Relaxed structures: Si0.25Ge0.75/Si0.78125Ge0.21875 on Si(001)

Each layer is strained to the substrate's lattice, and an alloy is one quasirandom cell.

A superlattice of the two layers (Ge47Si49), relaxed in r2SCAN:
96
Lattice="7.682 0 0 0 7.682 0 0 0 33.6316" pbc="T T T"
Ge 3.853 0.001 0.689
Ge 7.67 0.01 0.71
Ge 3.852 3.841 0.683
Ge 7.672 3.831 0.687
Ge 1.926 0.011 2.142
Ge 1.92 3.832 2.127
Ge 5.762 3.856 2.159
Ge 5.755 7.668 2.183
Ge 1.943 1.928 3.606
Ge 5.739 1.933 3.615
Ge 1.914 5.756 3.568
Si 5.766 5.75 3.577
Si 3.841 1.952 5.026
Ge 3.863 5.727 4.986
Ge 7.658 5.756 5.013
Ge 0 1.924 5.056
Ge 3.848 0.015 6.39
Si 3.823 3.827 6.415
Si 0.016 3.856 6.443
Si 7.673 7.666 6.423
Si 1.927 3.849 7.791
Ge 5.753 3.87 7.819
Ge 1.902 7.674 7.814
Ge 5.778 7.65 7.843
Ge 5.763 1.925 9.248
Ge 1.917 1.953 9.224
Ge 1.948 5.729 9.244
Si 5.736 5.754 9.267
Ge 0.001 1.931 10.688
Ge 3.839 1.926 10.684
Si 3.862 5.756 10.654
Ge 7.661 5.751 10.659
Ge 7.674 3.848 12.136
Ge 3.85 3.878 12.102
Ge 3.844 7.645 12.089
Ge 7.68 7.676 12.116
Ge 1.93 3.846 13.559
Ge 5.753 3.87 13.587
Ge 1.927 7.679 13.551
Ge 5.756 7.655 13.57
Ge 1.953 1.917 15.011
Ge 5.73 1.916 15.007
Ge 1.916 5.767 15.004
Si 5.766 5.768 15
Si 3.848 1.896 16.435
Ge 7.677 1.921 16.443
Ge 3.87 5.786 16.418
Ge 7.653 5.762 16.44
Si 3.853 0.022 17.827
Si 7.672 0.001 17.838
Ge 3.85 3.815 17.836
Si 7.673 3.84 17.849
Si 1.921 0.021 19.16
Si 5.762 0.003 19.201
Si 1.899 3.82 19.203
Si 5.784 3.838 19.235
Si 1.914 1.905 20.552
Si 5.769 1.911 20.572
Ge 1.917 5.776 20.563
Si 5.767 5.771 20.574
Si 0.006 1.913 21.928
Si 3.836 1.892 21.904
Si 3.862 5.791 21.939
Si 7.664 5.77 21.954
Si 3.843 0.013 23.31
Si 7.681 0.006 23.302
Si 0.023 3.837 23.282
Ge 3.818 3.831 23.288
Si 1.912 0.02 24.658
Si 5.771 0.026 24.663
Si 1.892 3.822 24.683
Ge 5.792 3.818 24.69
Si 1.887 1.913 26.04
Si 5.794 1.889 26.063
Ge 1.913 5.769 26.064
Ge 5.769 5.798 26.09
Si 0.002 1.91 27.443
Ge 3.839 1.889 27.413
Si 0.006 5.77 27.492
Si 3.834 5.789 27.466
Si 0.003 0.011 28.829
Si 7.679 3.829 28.816
Ge 3.844 3.853 28.838
Si 3.838 7.67 28.845
Si 1.915 0.027 30.185
Si 5.767 0.001 30.191
Si 1.891 3.812 30.197
Si 5.791 3.838 30.213
Si 1.917 1.916 31.573
Si 5.765 1.915 31.558
Ge 1.908 5.763 31.564
Si 5.774 5.766 31.559
Si 3.849 1.92 32.912
Si 7.673 1.913 32.919
Si 3.868 5.761 32.921
Si 7.656 5.769 32.95
